Relaxed structures from a DFT study of interstitial H near the interface of Si2N2O on Si(001)

They can include metastable forms and reference structures, such as a clean host or a free molecule. Learned potentials proposed many of the starting structures, and made any amorphous part.

A periodic cell (H9N50O25Si161, charge +1), relaxed in r2SCAN:
245
Lattice="11.5491 0 0 0 11.5491 0 -0.0578 0.2343 28.0609" pbc="T T T"
O 7.348 7.464 0.089
N 11.331 0.21 0.191
N 3.519 3.281 0.401
Si 9.474 3.918 0.728
Si 6.536 11.474 0.685
Si 1.384 0.272 0.937
Si 5.123 3.681 0.941
Si 5.887 7.621 0.861
Si 1.349 7.719 0.903
Si 9.695 0.087 1.003
Si 10.466 7.796 0.993
Si 2.102 3.972 1.202
Si 5.83 1.796 2.122
Si 9.61 5.869 2.09
Si 5.96 9.631 2.1
Si 1.895 9.754 2.053
Si 5.585 5.705 2.187
Si 9.528 2.06 2.251
Si 9.752 9.661 2.261
Si 1.674 2.033 2.448
Si 1.919 5.957 2.379
Si 3.899 9.742 3.384
Si 3.821 1.905 3.502
Si 7.636 5.813 3.456
Si 7.635 1.986 3.603
Si 11.465 5.764 3.605
Si 7.78 9.611 3.576
Si 0.087 9.727 3.626
Si 3.829 5.923 3.696
Si 11.352 2.033 3.757
Si 3.833 3.877 4.875
Si 7.67 3.937 4.903
Si 7.678 7.701 4.922
Si 11.528 7.753 4.928
Si 3.867 7.89 4.923
Si 3.83 11.581 4.893
Si 7.701 11.575 4.916
Si 11.508 0.062 5.018
Si 11.472 3.942 5.058
Si 1.924 0.071 6.298
Si 5.76 0.059 6.261
Si 1.927 3.896 6.274
Si 5.742 3.94 6.254
Si 9.538 3.939 6.343
Si 9.599 7.747 6.306
Si 1.922 7.784 6.277
Si 5.767 7.802 6.308
Si 9.577 11.59 6.342
Si 5.759 2.012 7.609
Si 1.938 5.829 7.616
Si 5.734 5.844 7.643
Si 1.92 2 7.652
Si 9.579 1.997 7.666
Si 9.584 5.842 7.697
Si 1.896 9.7 7.659
Si 5.763 9.726 7.67
Si 9.574 9.674 7.692
Si 3.845 2.033 8.991
Si 7.655 2.017 9.012
Si 11.527 2.01 8.995
Si 0.01 5.809 8.985
Si 3.821 5.826 9.017
Si 7.648 5.842 9.033
Si 3.828 9.723 9.022
Si 11.528 9.697 9.024
Si 7.657 9.727 9.061
Si 0.005 7.731 10.325
Si 3.825 7.764 10.333
Si -0.021 0.105 10.362
Si 3.835 0.14 10.363
Si 7.66 0.133 10.402
Si -0.007 3.909 10.398
Si 3.816 3.914 10.416
Si 7.66 3.913 10.414
Si 7.643 7.772 10.366
Si 9.614 7.743 11.64
Si 9.61 0.126 11.725
Si 1.911 0.183 11.716
Si 5.718 7.739 11.712
Si 1.918 7.775 11.695
Si 5.729 0.15 11.764
Si 1.893 3.914 11.813
Si 5.733 3.898 11.79
Si 9.61 3.91 11.763
Si 9.622 9.677 12.943
Si 1.906 9.765 12.947
Si 5.7 9.702 12.972
Si 5.743 5.829 13.119
Si 1.92 5.888 13.114
Si 9.575 5.875 13.063
Si 9.653 2.002 13.176
Si 1.886 2.014 13.257
Si 5.722 2.03 13.251
Si 7.664 9.564 14.2
Si 3.782 9.739 14.32
Si -0.001 9.864 14.267
Si 11.495 6.015 14.391
Si 7.732 1.962 14.529
Si 3.845 5.821 14.513
Si 7.675 5.795 14.471
Si 3.789 2.009 14.697
Si 11.513 2.067 14.685
Si -0.028 8.037 15.647
Si 7.663 11.389 15.588
Si 3.791 7.847 15.688
Si 7.584 7.771 15.729
Si 7.813 3.912 15.909
Si -0.001 4.211 15.851
Si 3.806 11.476 15.903
Si 11.441 11.531 15.935
Si 3.795 4.013 16.086
Si 9.546 8.255 16.884
Si 5.851 10.711 16.889
Si 1.87 7.939 17.023
Si 5.637 8.194 17.066
Si 5.881 3.689 17.221
Si 9.372 11.146 17.158
Si 1.834 11.166 17.248
Si 9.736 4.445 17.32
Si 1.793 4.652 17.331
N 1.73 6.361 17.95
O 9.3 1.034 17.999
N 1.901 9.506 17.968
N 9.102 9.617 18.048
N 6.103 2.216 18.266
H 10.084 3.386 18.291
Si 9.767 6.62 18.434
O 5.268 7.283 18.434
O 1.472 3.524 18.527
N 1.955 0.704 18.614
N 6.256 4.716 18.631
Si 6.177 0.515 18.713
N 8.259 7.18 19.082
Si 5.425 5.989 19.424
Si 8.871 1.489 19.48
Si 1.758 2.24 19.459
Si 6.668 3.297 19.493
Si 8.298 8.874 19.466
Si 1.158 6.69 19.551
N 11.048 7.143 19.572
N 4.872 11.232 19.593
Si 3.341 0.378 19.706
Si 1.665 9.539 19.674
N 7.519 0.504 19.874
H 7.885 6.682 19.883
O 6.815 9.402 19.946
N 3.412 2.087 19.973
N 8.266 3.05 19.962
N 4.02 5.143 20.016
O 0.095 9.74 20.069
N 2.123 7.992 20.297
O 10.167 1.231 20.43
Si 4.175 3.452 20.633
N 1.286 5.381 20.606
N 2.537 10.689 20.626
Si 10.858 8.455 20.692
Si 5.501 10.028 20.744
O 6.23 6.472 20.815
O 5.756 3.163 20.852
N 9.237 8.822 20.928
N 0.933 2.359 21.095
H 0.502 5.374 21.248
Si 2.844 5.387 21.266
N 4.716 8.601 21.439
Si 7.482 0.359 21.584
Si 10.871 2.092 21.61
Si 8.453 3.288 21.677
O 10.073 3.516 21.796
Si 3.059 8.116 21.783
N 3.168 3.852 21.929
N 6.001 11.174 21.981
H 7.73 4.468 22.127
Si 5.903 7.464 22.083
O -0.032 8.154 22.16
Si 2.41 10.769 22.299
N 8.692 10.992 22.344
Si 1.75 3.125 22.409
N 8.035 1.795 22.485
N 2.988 6.55 22.498
Si 8.681 9.304 22.467
N 7.17 8.475 22.731
O 3.576 11.722 22.808
O 1.049 11.39 22.886
N 2.567 9.235 22.985
Si 5.118 0.338 23.234
N 10.73 1.427 23.24
Si 9.104 0.727 23.416
N 5.125 2.055 23.424
H 5.981 2.587 23.353
N 5.376 6.396 23.444
N 0.881 4.224 23.459
H 6.803 8.781 23.634
Si 11.088 8.045 23.72
Si 0.736 1.024 23.936
N 2.132 2.178 23.853
O 7.944 6.055 23.858
N 10.537 6.458 23.929
N 9.738 9.115 23.899
Si 3.777 6.006 23.959
Si 11.286 5.021 24.332
Si 3.858 2.647 24.371
N 3.499 4.35 24.525
Si 6.519 5.973 24.599
Si 2.162 9.322 24.643
Si 9.204 5.923 24.819
N 0.859 8.15 24.835
N 5.43 11.346 24.814
Si 1.866 3.949 24.926
N 8.52 11.566 24.914
N 9.864 4.324 25
H 1.676 10.627 24.961
H 5.256 10.394 25.106
O 6.534 4.473 25.221
Si 9.219 10.033 25.271
N 3.226 6.816 25.376
O 0.61 0.737 25.51
N 0.848 5.354 25.753
Si 1.537 6.933 25.84
O 6.442 7.124 25.755
O 3.403 9.314 25.763
N 4.077 2.016 25.975
Si 5.421 0.953 26.07
N 6.853 1.952 26.143
O 8.104 9.182 26.108
O 8.924 6.669 26.233
N 9.799 1.731 26.342
O 10.444 10.492 26.252
Si 8.252 0.975 26.382
N 1.648 3.14 26.424
Si 9.751 3.426 26.447
Si 10.984 0.472 26.576
Si 6.864 3.622 26.593
Si 7.709 7.699 26.599
Si 3.534 7.95 26.655
Si 2.957 2.353 27.225
Si 0.811 4.343 27.337
N 8.36 3.886 27.355
N 1.969 7.596 27.377
O 5.443 11.653 27.465
O 5.759 4.215 27.57
H 10.012 8.179 27.639
N 10.768 4.026 27.682
O 4.702 8.022 27.729
O 2.438 0.929 27.846
N 8.139 0.279 28.009

A periodic cell (H9N50O25Si161, charge +1), relaxed in r2SCAN:
245
Lattice="11.5491 0 0 0 11.5491 0 -0.0578 0.2343 28.0609" pbc="T T T"
O 7.357 7.519 0.099
N 11.331 0.207 0.17
N 3.506 3.322 0.364
Si 9.492 3.891 0.746
Si 6.535 11.475 0.685
Si 1.387 0.32 0.9
Si 5.106 3.695 0.928
Si 5.89 7.649 0.867
Si 1.367 7.768 0.923
Si 9.702 0.08 0.988
Si 10.479 7.799 0.992
Si 2.083 4.005 1.161
Si 5.821 1.807 2.111
Si 9.624 5.863 2.082
Si 5.96 9.646 2.116
Si 1.902 9.803 2.051
Si 5.586 5.715 2.175
Si 9.525 2.042 2.261
Si 9.758 9.662 2.257
Si 1.675 2.069 2.423
Si 1.924 5.974 2.369
Si 7.643 5.813 3.443
Si 3.898 9.755 3.391
Si 3.813 1.91 3.49
Si 7.625 1.981 3.6
Si 11.475 5.772 3.601
Si 7.788 9.614 3.578
Si 0.093 9.743 3.623
Si 11.361 2.033 3.749
Si 3.832 5.928 3.689
Si 3.83 0.043 4.893
Si 3.836 3.879 4.867
Si 7.671 3.937 4.895
Si 7.682 7.698 4.916
Si 11.534 7.761 4.921
Si 3.867 7.891 4.92
Si 7.698 11.575 4.918
Si 11.511 0.069 5.019
Si 11.475 3.943 5.049
Si 5.744 3.936 6.248
Si 1.926 0.07 6.299
Si 5.758 0.057 6.262
Si 1.929 3.894 6.267
Si 9.54 3.936 6.336
Si 9.604 7.746 6.299
Si 1.925 7.782 6.274
Si 5.77 7.799 6.302
Si 9.578 11.593 6.34
Si 1.921 1.998 7.65
Si 5.762 2.01 7.608
Si 1.939 5.824 7.611
Si 5.735 5.839 7.638
Si 9.579 1.997 7.665
Si 9.586 5.839 7.691
Si 1.899 9.696 7.657
Si 5.762 9.72 7.666
Si 9.575 9.673 7.686
Si 3.846 2.025 8.99
Si 7.656 2.009 9.013
Si 11.529 2.003 8.993
Si 0.011 5.8 8.981
Si 3.822 5.817 9.013
Si 7.649 5.834 9.028
Si 3.829 9.713 9.02
Si 11.529 9.69 9.019
Si 7.658 9.72 9.055
Si 0.004 7.722 10.32
Si 3.824 7.754 10.331
Si -0.019 0.096 10.358
Si 3.835 0.128 10.36
Si 7.66 0.12 10.403
Si -0.006 3.901 10.396
Si 3.817 3.905 10.415
Si 7.66 3.903 10.413
Si 7.643 7.764 10.36
Si 9.614 7.729 11.635
Si 9.613 0.109 11.723
Si 1.912 0.167 11.715
Si 5.718 7.728 11.708
Si 1.916 7.761 11.692
Si 5.726 0.133 11.764
Si 1.894 3.901 11.812
Si 5.732 3.884 11.791
Si 9.611 3.896 11.761
Si 1.904 9.748 12.947
Si 9.625 9.659 12.943
Si 5.691 9.684 12.977
Si 5.745 5.819 13.115
Si 1.921 5.874 13.111
Si 9.574 5.861 13.057
Si 5.72 2.011 13.25
Si 9.654 1.984 13.173
Si 1.889 1.998 13.254
Si 7.663 9.552 14.193
Si 3.771 9.711 14.332
Si 0 9.832 14.274
Si 11.493 5.989 14.386
Si 7.731 1.941 14.523
Si 3.848 5.809 14.508
Si 7.676 5.78 14.468
Si 3.788 1.987 14.7
Si 11.516 2.039 14.681
Si 7.657 11.371 15.59
Si 3.779 7.819 15.711
Si 7.583 7.761 15.719
Si -0.022 8 15.655
Si 0.007 4.182 15.843
Si 7.812 3.889 15.899
Si 3.791 11.451 15.91
Si 11.435 11.501 15.936
Si 3.811 4.002 16.074
Si 9.547 8.234 16.876
Si 5.843 10.706 16.891
Si 1.855 7.885 17.063
Si 5.644 8.196 17.059
Si 5.89 3.683 17.225
Si 9.366 11.132 17.162
Si 9.736 4.4 17.304
Si 1.814 4.634 17.307
Si 1.818 11.127 17.258
O 9.286 1.023 17.999
N 1.721 6.302 18.003
N 1.877 9.459 17.992
N 9.117 9.591 18.059
N 6.077 2.212 18.273
H 10.074 3.365 18.304
Si 9.747 6.569 18.397
O 5.312 7.298 18.442
O 1.506 3.551 18.528
N 1.931 0.684 18.609
N 6.285 4.713 18.627
Si 6.16 0.512 18.717
N 8.267 7.149 19.087
Si 1.725 2.228 19.429
Si 5.486 6.001 19.422
Si 8.846 1.481 19.479
Si 6.628 3.287 19.511
Si 8.29 8.846 19.455
Si 1.147 6.56 19.625
N 11.044 7.066 19.556
N 4.865 11.23 19.606
Si 3.326 0.367 19.704
Si 1.683 9.47 19.694
N 7.503 0.489 19.87
H 7.923 6.659 19.908
O 6.825 9.389 19.946
N 3.367 2.07 19.984
N 8.228 3.034 19.975
N 4.078 5.175 20.005
O 0.117 9.675 20.149
N 2.118 7.916 20.34
O 10.121 1.193 20.441
Si 10.815 8.388 20.605
N 2.542 10.647 20.606
Si 4.102 3.442 20.666
Si 5.517 10.03 20.749
O 6.265 6.487 20.832
N 0.793 2.525 20.941
O 5.695 3.162 20.853
N 1.278 5.412 20.863
N 9.238 8.773 20.936
Si 2.981 5.508 21.261
N 4.742 8.609 21.458
Si 7.498 0.347 21.584
Si 10.835 2.089 21.593
Si 8.42 3.278 21.691
O 10.032 3.518 21.798
Si 1.314 3.927 21.805
Si 3.101 8.148 21.81
N 3.024 3.911 21.866
H 0.446 7.043 22.011
N 6.037 11.14 21.992
H 7.673 4.443 22.141
Si 5.921 7.454 22.118
O -0.037 7.9 22.151
Si 2.413 10.794 22.277
N 8.726 10.984 22.321
N 8.037 1.774 22.49
N 3.045 6.609 22.544
Si 8.687 9.305 22.462
N 7.194 8.469 22.757
O 1.068 11.45 22.826
O 3.618 11.693 22.771
N 2.516 9.256 22.961
Si 5.146 0.316 23.233
N 10.748 1.439 23.215
Si 9.139 0.724 23.406
N 5.166 2.03 23.375
H 6.044 2.531 23.413
N 0.804 4.288 23.464
N 5.382 6.388 23.47
H 6.826 8.795 23.653
Si 0.808 1.1 23.89
N 2.2 2.133 23.948
O 7.942 6.043 23.878
Si 11.065 8.023 23.857
N 9.797 9.148 23.859
Si 3.779 5.976 24.009
N 10.504 6.463 23.995
Si 3.881 2.598 24.307
N 3.505 4.312 24.435
Si 11.307 5.072 24.492
Si 6.517 5.953 24.625
Si 2.175 9.351 24.633
Si 1.901 3.675 24.677
N 0.888 8.169 24.845
N 5.43 11.345 24.825
Si 9.176 5.879 24.865
N 8.528 11.551 24.892
N 9.864 4.307 25.044
H 1.7 10.661 24.954
H 5.234 10.399 25.124
O 6.554 4.451 25.233
Si 9.234 10.036 25.26
N 3.215 6.771 25.434
O 0.572 0.725 25.451
O 3.453 9.293 25.696
O 6.428 7.101 25.783
N 0.648 5.532 25.928
Si 1.528 6.955 25.916
N 4.125 2.061 25.969
O 8.121 9.14 26.04
Si 5.417 0.959 26.084
N 6.863 1.935 26.143
N 9.79 1.705 26.327
N 1.638 3.242 26.339
O 8.893 6.627 26.278
O 10.447 10.469 26.254
Si 8.252 0.954 26.375
Si 10.99 0.464 26.549
Si 9.756 3.391 26.481
Si 6.875 3.601 26.611
Si 7.701 7.689 26.608
Si 3.555 7.965 26.652
Si 2.944 2.425 27.154
Si 0.793 4.394 27.293
N 8.365 3.851 27.386
N 1.996 7.697 27.398
O 5.439 11.643 27.47
O 5.774 4.222 27.575
H 10.024 8.18 27.638
N 10.786 3.941 27.72
O 4.726 8.069 27.72
O 2.402 1.005 27.786
N 8.138 0.257 28.002

A periodic cell (H9N50O25Si161, charge +1), relaxed in r2SCAN:
245
Lattice="11.5491 0 0 0 11.5491 0 -0.0578 0.2343 28.0609" pbc="T T T"
O 7.321 7.493 0.102
N 11.331 0.22 0.183
N 3.516 3.287 0.398
Si 9.473 3.933 0.741
Si 6.523 11.489 0.677
Si 1.387 0.284 0.918
Si 5.113 3.693 0.946
Si 5.862 7.643 0.879
Si 1.34 7.722 0.913
Si 9.694 0.094 0.995
Si 10.459 7.799 0.996
Si 2.105 3.981 1.205
Si 1.891 9.764 2.047
Si 5.826 1.805 2.121
Si 9.604 5.878 2.101
Si 5.948 9.651 2.106
Si 9.53 2.064 2.25
Si 5.573 5.714 2.193
Si 9.747 9.669 2.256
Si 1.675 2.036 2.44
Si 1.917 5.96 2.388
Si 3.89 9.747 3.387
Si 3.818 1.907 3.499
Si 7.628 5.817 3.459
Si 7.634 1.986 3.6
Si 11.463 5.763 3.611
Si 7.776 9.616 3.573
Si 0.084 9.728 3.621
Si 3.824 5.926 3.707
Si 11.354 2.03 3.753
Si 3.832 3.875 4.877
Si 7.667 3.936 4.902
Si 7.675 7.705 4.921
Si 11.527 7.754 4.927
Si 3.865 7.894 4.928
Si 3.827 11.584 4.894
Si 7.701 11.576 4.915
Si 11.508 0.06 5.016
Si 11.471 3.936 5.058
Si 1.923 0.067 6.298
Si 5.758 0.055 6.259
Si 1.926 3.889 6.275
Si 5.741 3.932 6.255
Si 9.537 3.931 6.342
Si 9.598 7.743 6.304
Si 1.921 7.781 6.278
Si 5.766 7.8 6.31
Si 9.577 11.586 6.34
Si 5.76 2.004 7.611
Si 1.939 5.822 7.614
Si 5.735 5.837 7.642
Si 1.921 1.992 7.653
Si 9.579 1.989 7.667
Si 9.585 5.834 7.694
Si 1.898 9.695 7.658
Si 5.763 9.722 7.669
Si 9.576 9.669 7.69
Si 3.846 2.02 8.994
Si 7.656 2.003 9.014
Si 11.529 1.998 8.995
Si 0.011 5.798 8.982
Si 3.822 5.814 9.016
Si 7.649 5.829 9.03
Si -0.019 9.688 9.022
Si 3.829 9.713 9.021
Si 7.658 9.718 9.058
Si 0.007 7.719 10.32
Si 3.828 7.752 10.33
Si -0.016 0.092 10.361
Si 3.838 0.125 10.365
Si 7.662 0.117 10.407
Si -0.003 3.897 10.396
Si 3.819 3.901 10.416
Si 7.663 3.898 10.413
Si 7.646 7.761 10.358
Si 9.616 7.727 11.631
Si 9.617 0.106 11.723
Si 1.915 0.165 11.719
Si 5.723 7.723 11.706
Si 1.92 7.758 11.69
Si 5.73 0.127 11.77
Si 1.896 3.898 11.813
Si 5.736 3.879 11.79
Si 9.616 3.892 11.76
Si 1.909 9.742 12.947
Si 9.629 9.655 12.939
Si 5.702 9.676 12.98
Si 5.752 5.815 13.112
Si 1.926 5.873 13.11
Si 9.579 5.86 13.052
Si 9.663 1.98 13.173
Si 1.894 1.997 13.258
Si 5.726 2.009 13.252
Si 7.674 9.543 14.197
Si 3.779 9.7 14.327
Si 0.003 9.827 14.271
Si 11.496 5.996 14.381
Si 7.741 1.939 14.521
Si 3.856 5.806 14.503
Si 7.685 5.777 14.463
Si -0.027 2.04 14.686
Si 3.794 1.987 14.702
Si 7.67 11.369 15.585
Si 3.786 7.811 15.71
Si 7.607 7.75 15.723
Si -0.017 8.002 15.661
Si 0.004 4.193 15.836
Si 7.833 3.888 15.893
Si 3.805 11.442 15.899
Si 11.443 11.493 15.934
Si 3.817 4.007 16.076
Si 9.561 8.225 16.904
Si 5.855 10.694 16.881
Si 5.662 8.185 17.047
Si 1.863 7.877 17.067
Si 5.909 3.678 17.209
Si 1.835 11.095 17.238
Si 9.373 11.118 17.16
Si 9.747 4.418 17.315
Si 1.808 4.647 17.3
O 9.297 1.004 18.003
N 1.704 6.311 18.009
N 1.906 9.448 17.99
N 9.105 9.592 18.057
N 6.094 2.2 18.251
H 10.091 3.352 18.281
O 5.338 7.282 18.426
O 1.498 3.504 18.469
Si 9.772 6.581 18.452
N 1.943 0.648 18.591
N 6.335 4.701 18.613
Si 6.158 0.499 18.706
N 8.272 7.156 19.105
Si 1.741 2.192 19.368
Si 5.541 5.992 19.406
Si 8.851 1.451 19.48
Si 6.664 3.267 19.485
Si 8.302 8.855 19.478
Si 1.13 6.567 19.647
N 11.032 7.045 19.637
N 4.856 11.209 19.586
Si 3.322 0.344 19.702
Si 1.663 9.466 19.693
N 7.491 0.484 19.872
N 3.379 2.058 19.948
H 7.95 6.679 19.942
N 8.261 3.017 19.958
N 4.151 5.146 19.991
O 6.817 9.387 19.954
O 0.091 9.658 20.075
N 2.112 7.914 20.343
O 10.114 1.151 20.456
Si 4.149 3.413 20.638
N 2.524 10.648 20.628
N 1.385 5.301 20.724
Si 10.847 8.388 20.723
Si 5.501 10.022 20.744
O 5.735 3.115 20.832
O 6.285 6.497 20.827
N 0.805 2.459 20.902
N 9.234 8.801 20.948
Si 3.035 5.486 21.215
N 4.714 8.601 21.453
Si 7.466 0.36 21.588
Si 10.838 2.062 21.58
Si 8.436 3.28 21.669
Si 1.396 3.86 21.662
O 10.057 3.504 21.779
Si 3.056 8.148 21.818
N 3.09 3.885 21.863
N 5.987 11.169 21.981
H 7.714 4.469 22.1
Si 5.918 7.474 22.095
O -0.044 8.115 22.195
Si 2.39 10.808 22.301
N 8.683 11.001 22.346
N 8.015 1.797 22.488
N 3.012 6.579 22.528
Si 8.68 9.317 22.477
O 3.56 0.208 22.81
N 7.168 8.495 22.752
O 1.061 11.497 22.86
N 2.538 9.273 22.997
H 1.289 5.453 23.122
Si 5.108 0.359 23.222
N 10.72 1.468 23.228
N 0.873 4.51 23.305
Si 9.103 0.742 23.414
N 5.091 2.074 23.375
H 5.952 2.605 23.411
N 5.38 6.399 23.443
H 6.782 8.832 23.634
Si 11.068 8.07 23.755
Si 0.765 1.149 23.915
O 7.926 6.059 23.862
N 9.737 9.15 23.908
N 2.053 2.304 23.974
Si 3.795 6.008 23.989
N 10.487 6.503 24.003
Si 3.779 2.636 24.29
Si 11.235 5.085 24.413
N 3.482 4.367 24.48
Si 6.504 5.984 24.612
Si 2.13 9.351 24.658
N 0.859 8.145 24.843
N 5.434 11.379 24.802
Si 1.875 3.851 24.854
Si 9.154 5.93 24.854
N 8.517 11.584 24.917
N 9.847 4.319 25.01
H 1.598 10.642 24.955
H 5.318 10.418 25.094
O 6.535 4.49 25.237
Si 9.206 10.051 25.283
N 3.234 6.826 25.395
O 0.561 0.742 25.472
N 0.837 5.354 25.731
Si 1.544 6.93 25.848
O 6.41 7.144 25.758
O 3.366 9.339 25.778
N 4.078 2.052 25.944
Si 5.404 0.987 26.06
N 6.849 1.971 26.143
O 8.088 9.184 26.101
O 8.865 6.649 26.273
O 10.42 10.492 26.279
Si 8.241 0.988 26.386
N 9.787 1.739 26.356
N 1.641 3.177 26.44
Si 9.743 3.424 26.473
Si 10.978 0.477 26.566
Si 6.857 3.633 26.608
Si 7.672 7.715 26.613
Si 3.518 7.974 26.667
Si 2.958 2.367 27.2
Si 0.813 4.362 27.343
N 8.355 3.893 27.371
N 1.958 7.593 27.386
O 5.435 11.676 27.453
O 5.76 4.241 27.583
H 10.006 8.164 27.639
N 10.764 4.052 27.686
O 4.683 8.058 27.742
O 2.441 0.94 27.828
N 8.128 0.286 28.009

A periodic cell (H9N50O25Si161, charge -1), relaxed in r2SCAN:
245
Lattice="11.5491 0 0 0 11.5491 0 -0.0578 0.2343 28.0609" pbc="T T T"
O 7.363 7.551 0.131
N 11.324 0.227 0.174
N 3.534 3.359 0.446
Si 6.542 11.5 0.675
Si 9.505 3.865 0.781
Si 1.371 0.383 0.9
Si 5.898 7.677 0.88
Si 1.42 7.845 0.937
Si 9.698 0.09 0.98
Si 5.134 3.723 0.976
Si 10.52 7.808 0.98
Si 2.111 4.032 1.252
Si 5.833 1.814 2.132
Si 9.661 5.871 2.077
Si 5.965 9.675 2.122
Si 1.909 9.866 2.077
Si 5.614 5.746 2.203
Si 9.768 9.666 2.245
Si 9.524 2.029 2.296
Si 1.964 6.032 2.391
Si 1.689 2.087 2.467
Si 7.679 5.827 3.447
Si 3.909 9.78 3.405
Si 3.829 1.907 3.51
Si 7.629 1.973 3.627
Si 11.503 5.795 3.603
Si 7.802 9.622 3.574
Si 0.093 9.768 3.628
Si 3.86 5.95 3.715
Si 11.365 2.037 3.772
Si 3.85 0.05 4.918
Si 3.852 3.887 4.871
Si 7.687 3.944 4.896
Si 7.701 7.708 4.918
Si 0.001 7.779 4.922
Si 3.889 7.913 4.935
Si 7.71 11.569 4.935
Si 11.518 0.077 5.038
Si 11.493 3.959 5.049
Si 5.76 3.938 6.249
Si 1.938 0.07 6.31
Si 5.774 0.054 6.279
Si 1.944 3.894 6.269
Si 9.558 3.94 6.333
Si 1.94 7.79 6.277
Si 5.791 7.808 6.31
Si 9.621 7.754 6.3
Si 9.589 11.595 6.352
Si 5.778 2.012 7.611
Si 1.953 5.825 7.608
Si 5.749 5.84 7.635
Si 1.935 1.998 7.654
Si 9.595 2.001 7.666
Si 9.601 5.84 7.684
Si 1.913 9.696 7.664
Si 5.78 9.72 7.678
Si 9.591 9.674 7.691
Si -0.007 1.997 8.995
Si 3.862 2.018 8.991
Si 7.672 2.006 9.011
Si 0.023 5.792 8.975
Si 3.836 5.811 9.008
Si 7.665 5.825 9.018
Si -0.007 9.685 9.022
Si 3.844 9.707 9.024
Si 7.676 9.719 9.056
Si 0.015 7.711 10.311
Si 3.839 7.744 10.326
Si 7.661 7.755 10.338
Si -0.007 0.087 10.359
Si 3.852 0.12 10.362
Si 7.677 0.117 10.4
Si 0.005 3.893 10.393
Si 3.832 3.898 10.412
Si 7.676 3.896 10.406
Si 9.62 7.716 11.617
Si 9.624 0.097 11.722
Si 1.925 0.151 11.713
Si 1.926 7.745 11.677
Si 5.746 7.708 11.684
Si 5.746 0.117 11.762
Si 1.906 3.887 11.805
Si 5.75 3.869 11.783
Si 9.622 3.881 11.756
Si 9.629 9.638 12.928
Si 1.915 9.724 12.935
Si 9.575 5.852 13.038
Si 5.726 9.655 12.956
Si 5.773 5.807 13.094
Si 1.93 5.862 13.096
Si 1.899 1.982 13.246
Si 5.738 1.995 13.245
Si 9.665 1.969 13.173
Si 7.681 9.52 14.2
Si 3.803 9.66 14.289
Si 0.001 9.806 14.252
Si 11.491 5.987 14.355
Si 7.745 1.921 14.529
Si 3.873 5.796 14.467
Si 7.691 5.758 14.465
Si -0.022 2.024 14.677
Si 3.802 1.962 14.683
Si -0.025 7.982 15.643
Si 7.673 11.344 15.588
Si 7.602 7.727 15.732
Si 3.792 7.785 15.695
Si -0.005 4.189 15.807
Si 3.825 11.392 15.848
Si 7.832 3.872 15.906
Si 11.444 11.464 15.914
Si 3.832 4 16.022
Si 9.561 8.196 16.905
Si 5.854 10.657 16.878
Si 1.858 7.842 17.044
Si 5.65 8.141 17.067
Si 5.889 3.657 17.207
Si 1.826 4.655 17.225
Si 1.86 11.019 17.165
Si 9.377 11.093 17.166
Si 9.755 4.397 17.318
O 9.298 0.978 17.998
N 1.702 6.29 17.974
N 1.899 9.4 17.954
N 9.11 9.564 18.046
N 6.062 2.163 18.214
H 10.111 3.319 18.265
O 1.562 3.457 18.311
O 5.305 7.236 18.433
N 2.009 0.587 18.458
Si 9.777 6.558 18.463
N 6.263 4.667 18.618
Si 6.143 0.468 18.701
N 8.265 7.13 19.086
Si 1.751 2.127 19.203
Si 5.472 5.949 19.447
Si 8.832 1.431 19.478
Si 6.599 3.222 19.478
Si 8.31 8.825 19.485
Si 3.324 0.309 19.649
Si 1.136 6.534 19.637
N 11.036 7.025 19.62
N 4.859 11.166 19.577
Si 1.649 9.436 19.67
N 3.373 2.022 19.845
N 7.473 0.454 19.85
N 8.2 2.989 19.914
H 7.902 6.647 19.903
O 6.824 9.36 19.928
N 4.09 5.105 20.036
O 0.079 9.617 20.05
N 2.111 7.889 20.309
O 10.053 1.134 20.482
N 0.754 2.366 20.583
Si 4.077 3.366 20.62
N 2.487 10.649 20.571
N 1.337 5.258 20.694
Si 10.856 8.351 20.743
Si 5.515 9.989 20.745
O 5.669 3.053 20.813
O 6.254 6.462 20.84
N 9.238 8.765 20.943
Si 2.952 5.407 21.287
N 4.723 8.582 21.43
Si 10.876 2.108 21.523
Si 1.284 3.729 21.5
Si 7.47 0.333 21.576
Si 8.392 3.249 21.631
O 9.989 3.496 21.67
N 2.977 3.773 21.831
Si 3.07 8.103 21.786
N 6.008 11.123 21.979
H 7.646 4.423 22.067
Si 5.898 7.443 22.128
O -0.047 8.095 22.213
Si 2.392 10.801 22.254
N 8.694 10.981 22.313
N 7.999 1.771 22.468
N 3.067 6.562 22.502
Si 8.691 9.3 22.476
H 0.359 3.489 22.583
N 7.177 8.47 22.746
O 3.598 11.723 22.73
N 2.535 9.259 22.924
O 1.091 11.504 22.854
Si 5.123 0.308 23.224
N 10.739 1.464 23.176
Si 9.133 0.731 23.37
N 5.154 2.012 23.384
H 6.024 2.528 23.395
N 5.356 6.429 23.504
H 6.805 8.796 23.64
Si 11.103 8.09 23.798
Si 0.792 1.174 23.896
N 1.123 4.944 23.919
O 7.931 6.035 23.895
N 9.765 9.191 23.885
N 2.137 2.26 24.003
Si 3.734 5.971 24.026
N 10.489 6.59 24.173
Si 3.87 2.615 24.3
N 3.666 4.304 24.45
Si 6.503 5.984 24.644
Si 2.231 9.366 24.603
Si 1.987 3.84 24.742
Si 11.393 5.32 24.821
N 5.399 11.358 24.829
Si 9.166 5.907 24.898
N 0.906 8.267 24.88
H 1.887 10.724 24.932
N 8.515 11.579 24.883
N 9.945 4.381 25.145
H 5.188 10.417 25.14
O 6.582 4.495 25.291
Si 9.211 10.052 25.26
O 0.567 0.746 25.455
N 3.157 6.732 25.501
O 3.575 9.247 25.596
O 6.387 7.152 25.793
N 4.1 2.078 25.986
Si 1.482 7.08 26.021
Si 5.397 0.986 26.079
O 8.106 9.17 26.082
N 6.853 1.958 26.159
N 9.786 1.722 26.323
O 8.795 6.595 26.335
O 10.409 10.499 26.281
Si 8.249 0.979 26.353
N 1.71 3.465 26.42
N 0.412 5.857 26.418
Si 10.978 0.48 26.541
Si 9.799 3.406 26.523
Si 6.896 3.621 26.64
Si 7.669 7.714 26.622
Si 3.604 7.979 26.63
Si 2.953 2.527 27.178
N 8.387 3.834 27.434
Si 0.775 4.505 27.437
N 2.068 7.899 27.431
O 5.433 11.668 27.476
O 5.803 4.229 27.626
H 10.047 8.18 27.633
O 4.757 8.088 27.729
O 2.365 1.107 27.794
N 10.823 3.829 27.824
N 8.137 0.283 28.003
